Relaxed surfaces of N5Nb4 (I4/m)

Miller indices refer to the conventional cell with roughly a = 6.9 Å, c = 4.3 Å. A slab's termination, or an adsorbate's site, needn't be the most stable one. Unless it was free, the lattice is the bulk crystal's, which may come from another functional.

A (001) slab (20 N and 16 Nb atoms), relaxed in RPBE:
36
Lattice="6.9253 0 0 0 6.9253 0 0 0 21.2508" pbc="T T F"
N 0 0 7.17
N 4.139 1.293 7.31
N 1.293 2.786 7.31
N 5.632 4.139 7.31
N 2.786 5.632 7.31
Nb 2.072 0.837 7.504
Nb 6.089 2.072 7.504
Nb 0.837 4.853 7.504
Nb 4.853 6.089 7.504
N 2.132 0.644 9.536
Nb 4.155 1.513 9.493
N 6.281 2.132 9.536
Nb 1.513 2.77 9.493
Nb 5.412 4.155 9.493
N 0.644 4.794 9.536
Nb 2.77 5.412 9.493
N 4.794 6.281 9.536
N 3.463 3.463 9.553
N 0 0 11.698
N 4.107 1.331 11.715
N 1.331 2.819 11.715
N 5.594 4.107 11.715
N 2.819 5.594 11.715
Nb 1.949 0.693 11.758
Nb 6.233 1.949 11.758
Nb 0.693 4.976 11.758
Nb 4.976 6.233 11.758
Nb 4.299 1.39 13.747
Nb 1.39 2.626 13.747
Nb 5.535 4.299 13.747
Nb 2.626 5.535 13.747
N 2.17 0.677 13.941
N 6.248 2.17 13.941
N 0.677 4.756 13.941
N 4.756 6.248 13.941
N 3.463 3.463 14.081

A (001) slab with H added as an adsorbate (1 H, 20 N and 16 Nb atoms), relaxed in RPBE with the first 18 atoms held:
37
Lattice="6.9253 0 0 0 6.9253 0 0 0 21.2508" pbc="T T F"
N 0 0 5.92
N 4.139 1.293 6.06
N 1.293 2.786 6.06
N 5.632 4.139 6.06
N 2.786 5.632 6.06
Nb 2.072 0.837 6.254
Nb 6.089 2.072 6.254
Nb 0.837 4.853 6.254
Nb 4.853 6.089 6.254
Nb 4.155 1.513 8.243
Nb 1.513 2.77 8.243
Nb 5.412 4.155 8.243
Nb 2.77 5.412 8.243
N 2.132 0.644 8.286
N 6.281 2.132 8.286
N 3.463 3.463 8.303
N 0.644 4.794 8.286
N 4.794 6.281 8.286
N 0 0 10.424
Nb 1.951 0.698 10.495
N 4.103 1.333 10.47
Nb 6.227 1.951 10.495
N 1.332 2.823 10.469
N 5.593 4.103 10.47
Nb 0.698 4.974 10.495
N 2.823 5.593 10.47
Nb 4.974 6.228 10.495
Nb 4.326 1.302 12.504
Nb 1.302 2.599 12.504
Nb 5.623 4.327 12.505
Nb 2.598 5.623 12.504
N 2.155 0.685 12.71
N 6.24 2.155 12.71
N 0.685 4.77 12.71
N 4.77 6.24 12.71
N 3.462 3.462 13.111
H 3.463 3.462 14.144

A (001) slab with H added as an adsorbate (1 H, 20 N and 16 Nb atoms), relaxed in RPBE with the first 18 atoms held:
37
Lattice="6.9253 0 0 0 6.9253 0 0 0 21.2508" pbc="T T F"
N 0 0 5.92
N 4.139 1.293 6.06
N 1.293 2.786 6.06
N 5.632 4.139 6.06
N 2.786 5.632 6.06
Nb 2.072 0.837 6.254
Nb 6.089 2.072 6.254
Nb 0.837 4.853 6.254
Nb 4.853 6.089 6.254
Nb 4.155 1.513 8.243
Nb 1.513 2.77 8.243
Nb 5.412 4.155 8.243
Nb 2.77 5.412 8.243
N 2.132 0.644 8.286
N 6.281 2.132 8.286
N 3.463 3.463 8.303
N 0.644 4.794 8.286
N 4.794 6.281 8.286
N 6.903 0.03 10.443
N 4.105 1.348 10.427
Nb 6.209 1.978 10.411
N 2.799 5.618 10.443
Nb 1.933 0.697 10.51
N 1.326 2.848 10.476
N 5.58 4.104 10.498
Nb 0.678 5.008 10.526
Nb 4.964 6.241 10.505
Nb 4.124 1.359 12.448
Nb 1.587 2.749 12.477
Nb 5.474 4.343 12.525
Nb 2.625 5.647 12.495
N 2.078 0.716 12.748
N 6.221 2.159 12.701
N 0.664 4.731 12.687
N 4.765 6.263 12.701
N 3.473 3.506 12.83
H 6.556 1.327 13.209

A (001) slab with OH added as an adsorbate (1 H, 20 N, 16 Nb and 1 O atoms), relaxed in RPBE with the first 18 atoms held:
38
Lattice="6.9253 0 0 0 6.9253 0 0 0 21.2508" pbc="T T F"
N 0 0 5.92
N 4.139 1.293 6.06
N 1.293 2.786 6.06
N 5.632 4.139 6.06
N 2.786 5.632 6.06
Nb 2.072 0.837 6.254
Nb 6.089 2.072 6.254
Nb 0.837 4.853 6.254
Nb 4.853 6.089 6.254
Nb 4.155 1.513 8.243
Nb 1.513 2.77 8.243
Nb 5.412 4.155 8.243
Nb 2.77 5.412 8.243
N 2.132 0.644 8.286
N 6.281 2.132 8.286
N 3.463 3.463 8.303
N 0.644 4.794 8.286
N 4.794 6.281 8.286
N 4.117 1.349 10.449
N 0.031 0.001 10.452
Nb 1.953 0.758 10.451
Nb 6.243 1.958 10.523
N 1.342 2.8 10.483
N 5.607 4.119 10.454
Nb 0.718 4.916 10.457
N 2.834 5.589 10.486
Nb 5.027 6.262 10.524
N 2.211 0.735 12.492
Nb 4.252 1.475 12.467
Nb 5.556 4.271 12.476
Nb 2.766 5.37 12.462
N 0.711 4.76 12.61
N 4.713 6.268 12.662
N 6.231 2.129 12.756
Nb 1.24 2.668 12.793
N 3.528 3.502 12.782
O 1.415 2.634 14.758
H 0.762 2.153 15.289
